Relaxed surfaces of Re4Al3 (P4/nmm)

Miller indices refer to the conventional cell with roughly a = 3.0 Å, c = 21.6 Å. A slab's termination, or an adsorbate's site, needn't be the most stable one. Unless it was free, the lattice is the bulk crystal's, which may come from another functional.

A (001) slab (6 Al and 8 Re atoms), relaxed in r2SCAN with the first 8 atoms held:
14
Lattice="3.0291 0 0 0 3.0291 0 0 0 34.5085" pbc="T T F"
Al 2.272 2.272 11.856
Re 0.757 0.757 13.455
Re 2.272 2.272 14.967
Al 0.757 0.757 16.567
Re 2.272 2.272 18.145
Re 0.757 0.757 19.731
Al 2.272 2.272 21.163
Al 0.757 0.757 22.73
Al 0.757 0.757 7.29
Re 2.272 2.272 8.695
Re 0.757 0.757 10.271
Re 2.272 2.272 24.191
Re 0.757 0.757 25.803
Al 2.272 2.272 27.204
